Relaxed structures from a DFT study of P on C's site next to a vacancy of C in SiC (P63mc)

They can include metastable forms and reference structures, such as a clean host or a free molecule. Learned potentials proposed many of the starting structures, and made any amorphous part.

A periodic cell (C198PSi200, charge +1), relaxed in DD-r2SCAN (15.1% exact exchange):
399
Lattice="15.3472 0 0 -7.6736 13.291 0 0 0 20.0951" pbc="T T T"
Si 6.135 0.005 -0.002
Si 7.665 2.66 0
Si 6.11 5.31 0.021
Si 9.19 5.318 -0.002
Si 4.584 7.953 0.021
Si 7.671 7.973 0.001
Si 0.002 10.628 -0.002
Si 3.067 10.625 0
Si 6.13 10.617 -0.002
C 1.52 2.604 1.794
C -0.054 5.331 1.794
C 3.078 0.014 1.874
C 6.133 0.026 1.884
C 9.21 0.001 1.883
C 7.671 2.673 1.887
C 10.739 2.66 1.882
C 13.806 2.655 1.874
C 4.556 2.773 1.894
C 9.218 5.326 1.883
C 12.272 5.32 1.872
C 6.182 5.352 1.901
C 1.61 7.876 1.894
C -4.588 7.982 1.88
C -1.519 7.975 1.874
C 4.656 7.995 1.901
C 7.708 7.995 1.886
C -6.124 10.644 1.88
C -3.058 10.64 1.879
C 0.02 10.615 1.884
C 3.081 10.624 1.887
C 6.152 10.637 1.883
C 4.603 13.288 1.882
C 7.674 13.285 1.872
Si 1.584 4.459 1.957
Si -0.008 1.765 2.484
Si 3.065 1.791 2.488
Si 6.125 1.82 2.516
Si 9.206 1.774 2.512
Si 12.272 1.769 2.506
Si -1.545 4.428 2.484
Si 7.696 4.441 2.522
Si 10.744 4.433 2.507
Si -3.058 7.092 2.504
Si 0.014 7.076 2.488
Si 6.193 7.12 2.524
Si 9.231 7.098 2.513
Si -1.526 9.748 2.506
Si 1.569 9.712 2.516
Si -4.591 9.754 2.508
Si 4.625 9.761 2.522
Si 7.693 9.762 2.513
Si -6.13 12.413 2.504
Si -3.064 12.413 2.506
Si 0.006 12.409 2.512
Si 3.069 12.402 2.512
Si 6.142 12.405 2.507
Si 4.634 4.6 2.602
Si 3.231 7.031 2.602
P 1.616 4.478 4.205
C -0.007 1.746 4.386
C 3.107 1.743 4.39
C 6.148 1.785 4.403
C 9.215 1.775 4.402
C 12.284 1.776 4.398
C -1.561 4.437 4.386
C 7.71 4.438 4.411
C 10.746 4.433 4.399
C -3.06 7.097 4.398
C -0.007 7.136 4.39
C 6.171 7.107 4.418
C 9.226 7.097 4.405
C 1.55 9.749 4.403
C -4.592 9.754 4.401
C -1.529 9.764 4.397
C 4.629 9.775 4.411
C 7.69 9.759 4.405
C -6.127 12.409 4.398
C -3.052 12.402 4.397
C 0.009 12.411 4.4
C 3.075 12.41 4.402
C 6.143 12.407 4.399
C 4.697 4.45 4.468
C 3.133 7.16 4.468
Si 6.15 0.005 5.02
Si 9.216 0.005 5.024
Si 12.283 0.004 5.022
Si -1.533 2.66 5.019
Si 4.628 2.661 5.04
Si 7.688 2.666 5.029
Si 10.748 2.662 5.022
Si 9.23 5.327 5.03
Si 12.259 5.326 5.02
Si -4.592 7.985 5.025
Si -1.542 8.009 5.02
Si 1.549 7.995 5.04
Si 7.703 7.992 5.035
Si -6.124 10.638 5.025
Si -3.059 10.639 5.022
Si 0.01 10.64 5.02
Si 3.083 10.642 5.029
Si 6.158 10.647 5.03
Si -4.578 13.268 5.02
Si 7.672 13.271 5.02
Si 1.554 2.475 5.06
Si 6.216 5.34 5.059
Si -0.15 5.425 5.06
Si 3.293 5.446 5.139
Si 4.663 8.031 5.059
C 0.009 0.003 6.905
C 3.081 0.003 6.906
C 6.148 0.007 6.905
C 9.216 0.005 6.907
C 12.285 0.005 6.905
C -1.527 2.663 6.899
C 1.547 2.655 6.914
C 4.616 2.663 6.917
C 7.683 2.665 6.911
C 10.751 2.663 6.905
C -3.062 5.323 6.905
C 0.003 5.329 6.914
C 6.167 5.332 6.934
C 9.223 5.324 6.913
C -4.592 7.982 6.909
C -1.527 7.984 6.906
C 1.544 7.983 6.917
C 4.631 7.991 6.934
C 7.692 7.986 6.918
C -6.126 10.64 6.909
C -3.059 10.639 6.906
C 0.01 10.638 6.905
C 3.08 10.638 6.911
C 6.153 10.642 6.913
C 3.103 5.336 6.965
Si 4.615 0.887 7.542
Si 7.683 0.891 7.538
Si 10.75 0.89 7.537
Si 13.819 0.888 7.535
Si 0.001 3.545 7.531
Si 3.089 3.544 7.549
Si 12.282 3.549 7.535
Si 6.155 3.552 7.548
Si 9.218 3.551 7.54
Si 1.544 6.22 7.549
Si 10.752 6.211 7.542
Si -3.062 8.87 7.54
Si 0.006 8.871 7.542
Si 3.084 8.871 7.548
Si 9.224 8.87 7.544
Si -4.593 11.521 7.54
Si -1.525 11.525 7.535
Si 1.543 11.525 7.538
Si 4.615 11.525 7.54
Si 7.685 11.523 7.542
Si 1.544 0.874 7.55
Si -1.541 6.218 7.55
Si 4.645 6.226 7.583
Si 7.699 6.216 7.556
Si 6.163 8.876 7.556
C 1.54 0.886 9.43
C 4.61 0.889 9.428
C 7.679 0.89 9.427
C 10.748 0.889 9.425
C 13.818 0.889 9.422
C 0.006 3.548 9.418
C 3.075 3.547 9.43
C 6.145 3.55 9.433
C 9.214 3.549 9.428
C 12.282 3.548 9.422
C -1.532 6.208 9.43
C 1.539 6.206 9.43
C 7.685 6.21 9.44
C 10.749 6.207 9.429
C -3.064 8.865 9.427
C 0.005 8.865 9.428
C 3.077 8.864 9.433
C 6.151 8.868 9.44
C 9.217 8.866 9.431
C -4.598 11.522 9.427
C -1.529 11.523 9.424
C 1.541 11.522 9.427
C 4.611 11.522 9.428
C 7.681 11.522 9.429
C 4.619 6.211 9.454
Si 0.003 0.001 10.05
Si 6.145 0.002 10.049
Si 9.213 0.003 10.049
Si 12.281 0.003 10.047
Si -1.532 2.66 10.043
Si 1.538 2.66 10.048
Si 10.747 2.66 10.047
Si -3.068 5.319 10.05
Si 0.003 5.319 10.048
Si -3.063 10.637 10.048
Si 0.005 10.638 10.049
Si 3.077 0 10.051
Si 4.611 2.66 10.052
Si 7.68 2.661 10.052
Si 3.076 5.32 10.055
Si 6.152 5.32 10.063
Si 9.216 5.32 10.056
Si -4.598 7.979 10.052
Si -1.531 7.981 10.051
Si 1.539 7.981 10.052
Si 4.614 7.985 10.063
Si 7.684 7.981 10.06
Si -6.132 10.636 10.052
Si 3.075 10.638 10.052
Si 6.145 10.638 10.056
C -0.001 -0.001 11.93
C 3.071 0 11.93
C 6.141 0.001 11.93
C 9.209 0.001 11.932
C 12.278 0 11.93
C -1.536 2.658 11.924
C 1.534 2.658 11.927
C 4.606 2.659 11.932
C 7.675 2.66 11.934
C 10.743 2.659 11.93
C -3.071 5.317 11.93
C -0.001 5.316 11.927
C 3.07 5.317 11.933
C 6.142 5.318 11.941
C 9.208 5.317 11.937
C -4.603 7.976 11.933
C -1.534 7.977 11.93
C 1.536 7.976 11.932
C 4.607 7.977 11.941
C 7.675 7.976 11.941
C -6.138 10.633 11.933
C -3.068 10.634 11.93
C 0.001 10.635 11.93
C 3.072 10.634 11.934
C 6.139 10.633 11.937
Si -0.003 1.77 12.553
Si 3.07 1.771 12.556
Si 6.141 1.771 12.559
Si 9.208 1.772 12.561
Si 12.276 1.771 12.556
Si -1.538 4.429 12.553
Si 1.533 4.43 12.555
Si 4.605 4.431 12.562
Si 7.673 4.431 12.569
Si 10.741 4.429 12.56
Si -3.07 7.089 12.559
Si -0.001 7.09 12.556
Si 3.07 7.09 12.562
Si 6.14 7.09 12.57
Si 9.209 7.089 12.565
Si -4.603 9.748 12.561
Si -1.534 9.749 12.558
Si 1.535 9.75 12.559
Si 4.604 9.747 12.569
Si 7.674 9.748 12.565
Si -6.139 12.405 12.559
Si -3.067 12.405 12.558
Si 0.001 12.406 12.56
Si 3.069 12.405 12.561
Si 6.137 12.404 12.56
C -0.01 1.766 14.439
C 3.066 1.769 14.442
C 6.138 1.769 14.446
C 12.269 1.768 14.445
C -1.546 4.425 14.439
C 1.527 4.426 14.441
C 4.599 4.428 14.449
C 10.733 4.427 14.448
C -3.073 7.087 14.447
C -0.005 7.088 14.442
C 3.065 7.086 14.449
C -4.606 9.746 14.449
C -1.537 9.748 14.446
C 1.531 9.748 14.446
C -6.142 12.403 14.447
C -3.07 12.403 14.446
C 6.131 12.398 14.448
C 9.203 1.77 14.451
C 7.664 4.43 14.46
C 6.134 7.086 14.46
C 9.204 7.087 14.454
C 4.599 9.739 14.46
C 7.67 9.744 14.454
C -0.003 12.404 14.45
C 3.065 12.401 14.451
Si 1.524 2.65 15.052
Si 4.603 2.653 15.06
Si 7.668 2.656 15.073
Si 10.736 2.655 15.068
Si 13.802 2.653 15.059
Si -0.012 5.312 15.052
Si 3.062 5.312 15.061
Si 6.126 5.316 15.083
Si 9.2 5.315 15.074
Si 12.267 5.313 15.06
Si -1.538 7.976 15.062
Si 1.529 7.977 15.06
Si 4.597 7.965 15.083
Si 7.669 7.973 15.076
Si 10.74 7.974 15.069
Si -3.071 10.632 15.068
Si -0.003 10.632 15.07
Si 3.064 10.629 15.073
Si 6.133 10.627 15.074
Si 9.206 10.631 15.069
Si -4.605 13.288 15.062
Si -1.537 13.289 15.07
Si 1.53 13.289 15.071
Si 4.598 13.287 15.068
Si 7.665 13.284 15.06
C 1.516 2.641 16.929
C 13.797 2.65 16.942
C 4.602 2.651 16.939
C -0.025 5.31 16.929
C 3.046 5.303 16.943
C 12.258 5.311 16.941
C -1.541 7.978 16.945
C 1.527 7.977 16.939
C -4.605 13.285 16.945
C 7.659 13.277 16.941
C 7.664 2.656 16.958
C 10.732 2.654 16.953
C 6.114 5.315 16.977
C 9.192 5.315 16.958
C 4.59 7.954 16.977
C 7.665 7.97 16.96
C 10.737 7.973 16.953
C -3.072 10.632 16.952
C -0.004 10.63 16.957
C 3.063 10.626 16.958
C 6.129 10.62 16.958
C 9.204 10.629 16.953
C -1.54 13.289 16.957
C 1.528 13.287 16.956
C 4.595 13.284 16.953
Si 3.055 3.52 17.537
Si 1.506 6.203 17.537
Si 1.523 0.862 17.552
Si 4.599 0.885 17.58
Si 7.668 0.884 17.584
Si 10.736 0.882 17.581
Si 13.803 0.878 17.573
Si -0.017 3.535 17.551
Si 6.128 3.54 17.586
Si 9.198 3.542 17.583
Si 12.265 3.541 17.573
Si -1.562 6.205 17.552
Si 4.562 6.178 17.616
Si 7.656 6.2 17.59
Si 10.727 6.201 17.577
Si 6.127 8.847 17.59
Si -3.075 8.861 17.577
Si -0.004 8.857 17.58
Si 3.06 8.854 17.586
Si 9.202 8.857 17.581
Si -4.607 11.514 17.577
Si -1.538 11.518 17.583
Si 1.53 11.515 17.584
Si 4.597 11.512 17.583
Si 7.664 11.507 17.577
C 1.517 0.834 19.432
C -0.017 3.535 19.442
C 3.04 3.479 19.404
C -1.588 6.214 19.432
C 1.463 6.21 19.404
C 4.599 0.893 19.479
C 7.67 0.888 19.476
C 10.737 0.883 19.472
C 13.804 0.877 19.466
C 6.125 3.545 19.48
C 9.198 3.545 19.474
C 12.265 3.542 19.466
C 7.644 6.2 19.481
C 10.719 6.204 19.468
C 3.062 8.849 19.48
C 6.122 8.836 19.481
C -3.074 8.864 19.468
C 0.003 8.853 19.479
C 9.204 8.858 19.472
C -4.604 11.514 19.468
C -1.533 11.52 19.477
C 1.534 11.515 19.476
C 4.599 11.51 19.474
C 7.663 11.498 19.468
C 4.508 6.147 19.564
Si 1.511 2.587 20.011
Si -0.074 5.332 20.011
Si 4.585 2.675 20.088
Si 10.733 2.656 20.09
Si 13.799 2.65 20.078
Si 2.877 5.206 20.063
Si 12.25 5.317 20.079
Si -1.543 7.977 20.081
Si 1.539 7.95 20.088
Si 10.74 7.976 20.089
Si -3.069 10.634 20.09
Si 9.208 10.63 20.089
Si -4.607 13.283 20.081
Si 1.531 13.289 20.092
Si 4.597 13.284 20.09
Si 7.66 13.267 20.079

A periodic cell (C198PSi200, charge -1), relaxed in DD-r2SCAN (15.1% exact exchange):
399
Lattice="15.3472 0 0 -7.6736 13.291 0 0 0 20.0951" pbc="T T T"
Si 6.138 0 0
Si 9.209 -0.001 0
Si 7.674 2.659 0.002
Si 6.141 5.317 0.002
Si 9.209 5.316 0.004
Si -4.605 7.974 0.003
Si -1.535 7.975 -0.001
Si 4.607 7.974 0
Si 7.674 7.974 0.002
Si -3.071 10.633 0.001
Si 0.001 10.632 0.002
Si 3.072 10.631 0
Si 9.207 10.632 -0.002
C -1.529 2.653 1.868
C 1.546 2.656 1.865
C 4.613 2.657 1.878
C 7.678 2.656 1.885
C 10.744 2.656 1.875
C -3.067 5.315 1.877
C 0.007 5.317 1.872
C 3.078 5.315 1.878
C 6.145 5.314 1.886
C 9.214 5.313 1.888
C -4.601 7.971 1.886
C -1.534 7.974 1.879
C 1.542 7.974 1.879
C 4.61 7.971 1.884
C 7.679 7.97 1.886
C -6.135 10.627 1.882
C -3.068 10.63 1.883
C 0.002 10.631 1.883
C 3.073 10.628 1.881
C 6.143 10.627 1.881
C -7.668 13.28 1.866
C -4.6 13.286 1.875
C -1.532 13.289 1.883
C 1.537 13.288 1.881
C 4.607 13.282 1.871
Si 0.014 1.761 2.481
Si 3.081 1.766 2.496
Si 6.146 1.77 2.513
Si 9.213 1.768 2.512
Si 12.277 1.763 2.491
Si -1.53 4.429 2.493
Si 1.542 4.428 2.496
Si 4.611 4.428 2.511
Si 7.681 4.427 2.518
Si 10.751 4.425 2.515
Si -3.065 7.084 2.514
Si 0.004 7.092 2.499
Si 3.075 7.086 2.51
Si 6.145 7.085 2.515
Si 9.214 7.083 2.518
Si -4.601 9.741 2.515
Si -1.532 9.745 2.511
Si 1.539 9.745 2.511
Si 4.609 9.744 2.512
Si 7.678 9.742 2.514
Si -6.134 12.399 2.506
Si -3.066 12.402 2.51
Si 0.003 12.403 2.512
Si 3.072 12.4 2.507
Si 6.143 12.4 2.505
C 0.028 1.753 4.351
C 3.094 1.761 4.38
C 6.152 1.769 4.403
C 9.218 1.765 4.398
C 12.278 1.755 4.363
C -1.522 4.425 4.371
C 1.546 4.427 4.383
C 4.614 4.427 4.402
C 7.686 4.425 4.408
C 10.757 4.42 4.405
C -3.06 7.079 4.402
C 0.007 7.099 4.38
C 3.076 7.085 4.401
C 6.147 7.083 4.405
C 9.218 7.079 4.408
C -4.597 9.736 4.405
C -1.531 9.744 4.399
C 1.539 9.745 4.399
C 4.609 9.742 4.401
C 7.68 9.739 4.403
C -6.129 12.394 4.394
C -3.062 12.399 4.399
C 0.003 12.4 4.399
C 3.07 12.396 4.392
C 6.145 12.398 4.393
Si 13.825 2.631 4.938
Si 1.56 2.641 4.973
Si 10.761 2.645 5.026
Si 4.619 2.653 5.02
Si 7.691 2.652 5.03
Si -3.05 5.3 5.031
Si 0.007 5.331 4.979
Si 3.078 5.312 5.019
Si 6.152 5.311 5.027
Si 9.226 5.305 5.035
Si -4.592 7.961 5.032
Si -1.53 7.973 5.02
Si 1.54 7.976 5.019
Si 4.612 7.971 5.025
Si 7.684 7.967 5.028
Si -6.132 10.624 5.026
Si -3.064 10.627 5.023
Si 0.003 10.63 5.022
Si 3.073 10.63 5.022
Si 6.145 10.628 5.023
Si -7.664 13.284 5.011
Si -4.596 13.283 5.016
Si -1.528 13.286 5.023
Si 1.54 13.285 5.022
Si 4.605 13.283 5.012
C -1.492 2.604 6.758
C 1.575 2.64 6.849
C 10.771 2.634 6.901
C 4.621 2.654 6.906
C 7.699 2.651 6.915
C -3.035 5.292 6.913
C 0.012 5.341 6.851
C 3.08 5.313 6.907
C 6.155 5.31 6.911
C 9.234 5.299 6.919
C -4.588 7.954 6.917
C -1.526 7.977 6.902
C 1.541 7.976 6.903
C 4.613 7.969 6.908
C 7.686 7.962 6.911
C -6.132 10.621 6.909
C -3.065 10.629 6.906
C 0.001 10.63 6.904
C 3.072 10.627 6.905
C 6.145 10.625 6.905
C -7.663 13.279 6.891
C -4.596 13.285 6.9
C -1.53 13.287 6.907
C 1.534 13.279 6.901
C 4.598 13.279 6.884
Si 0.01 3.533 7.294
Si 1.537 0.877 7.52
Si 4.61 0.881 7.534
Si 7.682 0.878 7.539
Si 10.744 0.869 7.543
Si 13.809 0.875 7.524
Si 3.082 3.538 7.523
Si 6.163 3.536 7.538
Si 9.257 3.522 7.55
Si 12.379 3.469 7.528
Si -1.525 6.207 7.54
Si 1.543 6.205 7.525
Si 4.619 6.197 7.537
Si 7.699 6.188 7.543
Si 9.223 8.846 7.541
Si -3.062 8.857 7.539
Si 0.004 8.863 7.537
Si 3.078 8.86 7.535
Si 6.151 8.854 7.537
Si -4.601 11.513 7.534
Si -1.532 11.516 7.537
Si 1.536 11.512 7.538
Si 4.608 11.517 7.535
Si 7.678 11.516 7.536
Si 10.782 6.169 7.555
C 10.689 0.796 9.425
C 1.542 0.855 9.415
C 4.6 0.883 9.426
C 7.666 0.875 9.43
C 13.735 0.889 9.37
P -0.189 3.501 9.437
C 3.09 3.542 9.421
C 6.168 3.538 9.429
C 9.276 3.516 9.443
C 1.57 6.247 9.423
C 4.62 6.196 9.427
C 7.705 6.184 9.433
C 10.796 6.163 9.445
C -1.517 6.303 9.431
C 9.221 8.849 9.43
C -3.073 8.879 9.43
C 0.007 8.878 9.43
C 3.084 8.865 9.426
C 6.152 8.85 9.427
C -4.605 11.512 9.424
C -1.539 11.52 9.428
C 1.522 11.495 9.428
C 4.597 11.495 9.424
C 7.668 11.53 9.423
Si 12.989 2.978 9.868
Si 15.274 0.052 10.022
Si 4.629 2.653 10.049
Si 3.079 5.321 10.049
Si 6.161 5.311 10.049
Si 1.552 8.009 10.05
Si 4.615 7.973 10.046
Si 7.688 7.963 10.048
Si 3.071 10.632 10.047
Si 6.138 10.632 10.04
Si 9.2 10.636 10.044
Si -4.606 13.272 10.044
Si 4.6 13.283 10.025
Si 6.133 -0.001 10.05
Si 10.763 2.523 10.148
Si 1.648 2.566 10.109
Si 7.708 2.645 10.055
Si -2.965 5.291 10.132
Si 9.255 5.291 10.058
Si 0.009 5.523 10.112
Si -4.585 7.954 10.055
Si -1.539 8.026 10.058
Si -3.077 10.639 10.05
Si -0.004 10.635 10.052
Si 1.511 13.256 10.054
C 3.057 0.006 11.93
C 6.127 0.002 11.937
C 12.261 0.008 11.928
C 15.317 0.024 11.913
C 4.594 2.66 11.934
C 7.661 2.655 11.941
C 13.717 2.708 11.938
C 3.067 5.322 11.931
C 6.139 5.316 11.934
C 9.209 5.316 11.942
C -4.61 7.989 11.94
C -1.541 7.998 11.948
C 1.533 7.988 11.937
C 4.604 7.977 11.931
C 7.673 7.976 11.934
C -3.079 10.642 11.936
C -0.009 10.638 11.938
C 3.064 10.637 11.934
C 6.132 10.637 11.928
C 9.196 10.647 11.929
C 1.515 13.285 11.944
C 10.682 2.637 12.024
C 1.53 2.658 11.96
C -3.083 5.372 12.015
C -0.009 5.357 11.971
Si -0.084 1.811 12.509
Si -6.167 12.426 12.546
Si 6.119 12.42 12.548
Si 3.061 1.771 12.579
Si 6.129 1.775 12.563
Si 9.177 1.762 12.601
Si 12.259 1.786 12.582
Si -1.567 4.437 12.581
Si 1.526 4.444 12.562
Si 4.602 4.434 12.56
Si 7.675 4.429 12.564
Si 10.739 4.431 12.583
Si -3.08 7.117 12.595
Si -0.008 7.12 12.591
Si 3.067 7.097 12.56
Si 6.139 7.09 12.559
Si 9.209 7.09 12.563
Si -4.618 9.76 12.559
Si -1.543 9.761 12.571
Si 1.531 9.759 12.565
Si 4.6 9.753 12.556
Si 7.665 9.753 12.555
Si -3.083 12.411 12.563
Si -0.011 12.406 12.569
Si 3.063 12.413 12.559
C -0.02 1.785 14.43
C 4.598 9.75 14.449
C 7.667 9.75 14.448
C -6.153 12.416 14.442
C 6.128 12.409 14.445
C 3.063 1.775 14.46
C 6.128 1.775 14.455
C 9.183 1.764 14.485
C 12.259 1.768 14.479
C -1.539 4.449 14.476
C 1.528 4.439 14.451
C 4.599 4.434 14.451
C 7.67 4.431 14.457
C 10.737 4.434 14.473
C -3.075 7.114 14.482
C -0.006 7.107 14.473
C 3.065 7.094 14.451
C 6.135 7.091 14.451
C 9.206 7.092 14.456
C -4.614 9.757 14.452
C -1.542 9.759 14.461
C 1.529 9.754 14.456
C -3.08 12.411 14.453
C -0.012 12.407 14.459
C 3.059 12.408 14.455
Si 3.057 0.003 15.07
Si 6.129 0.003 15.074
Si 12.268 0.003 15.076
Si 15.333 0.015 15.055
Si 1.516 2.661 15.059
Si 4.597 2.662 15.074
Si 7.661 2.659 15.084
Si 10.73 2.656 15.082
Si 13.798 2.667 15.067
Si -3.074 5.33 15.081
Si -0.008 5.326 15.079
Si 3.064 5.321 15.07
Si 6.136 5.319 15.071
Si 9.205 5.319 15.078
Si -4.612 7.987 15.081
Si -1.542 7.99 15.089
Si 1.532 7.984 15.078
Si 4.601 7.979 15.069
Si 7.671 7.979 15.07
Si -3.079 10.64 15.074
Si -0.007 10.638 15.078
Si 3.065 10.638 15.071
Si 6.133 10.64 15.065
Si 9.198 10.643 15.065
Si 1.524 13.288 15.084
C 15.341 0.005 16.946
C 1.528 2.662 16.948
C 3.064 0.002 16.954
C 6.134 0.002 16.959
C 4.6 2.661 16.957
C 7.665 2.661 16.966
C 10.735 2.66 16.967
C 13.807 2.662 16.957
C -3.075 5.323 16.966
C 0 5.323 16.962
C 3.067 5.32 16.954
C 6.136 5.319 16.957
C 9.203 5.32 16.962
C -1.537 7.982 16.969
C 1.535 7.98 16.961
C 4.603 7.977 16.955
C 7.67 7.977 16.956
C 10.736 7.981 16.964
C -3.075 10.637 16.959
C -0.003 10.635 16.962
C 3.067 10.634 16.957
C 6.135 10.634 16.952
C 9.203 10.637 16.952
C 1.53 13.288 16.966
C 4.599 13.289 16.961
Si 1.528 0.889 17.575
Si 4.599 0.888 17.582
Si 7.669 0.887 17.588
Si 10.739 0.886 17.587
Si 13.807 0.889 17.578
Si -0.005 3.547 17.579
Si 3.064 3.547 17.577
Si 6.134 3.548 17.588
Si 9.203 3.547 17.589
Si 12.273 3.547 17.584
Si -1.538 6.206 17.588
Si 1.534 6.206 17.584
Si 4.603 6.205 17.582
Si 7.671 6.205 17.586
Si 10.738 6.207 17.588
Si -3.075 8.865 17.589
Si -0.001 8.864 17.59
Si 3.07 8.863 17.585
Si 6.137 8.863 17.582
Si 9.203 8.866 17.585
Si -4.61 11.521 17.582
Si -1.539 11.521 17.586
Si 1.533 11.518 17.589
Si 4.602 11.519 17.583
Si 7.669 11.523 17.576
C 1.534 0.885 19.465
C 4.604 0.886 19.472
C 7.673 0.886 19.477
C 10.742 0.885 19.475
C 13.812 0.884 19.467
C 0.001 3.545 19.468
C 3.072 3.546 19.467
C 6.139 3.546 19.476
C 9.206 3.546 19.477
C 12.277 3.545 19.472
C -1.535 6.204 19.475
C 1.538 6.204 19.472
C 4.607 6.203 19.473
C 7.674 6.203 19.477
C 10.741 6.204 19.477
C -3.071 8.862 19.477
C 0.002 8.861 19.478
C 3.073 8.86 19.473
C 6.14 8.859 19.473
C 9.207 8.861 19.475
C -4.606 11.518 19.472
C -1.535 11.519 19.476
C 1.536 11.517 19.477
C 4.605 11.515 19.472
C 7.673 11.516 19.466
Si 3.068 -0.001 20.088
Si -1.534 2.657 20.085
Si 1.538 2.659 20.082
Si 4.606 2.659 20.091
Si 10.742 2.659 20.092
Si -3.071 5.316 20.092
Si 0.003 5.317 20.087
Si 3.073 5.317 20.09
Si 1.539 7.975 20.093
Si 6.14 10.631 20.092
Si 4.605 13.287 20.088
Si 7.674 13.287 20.083
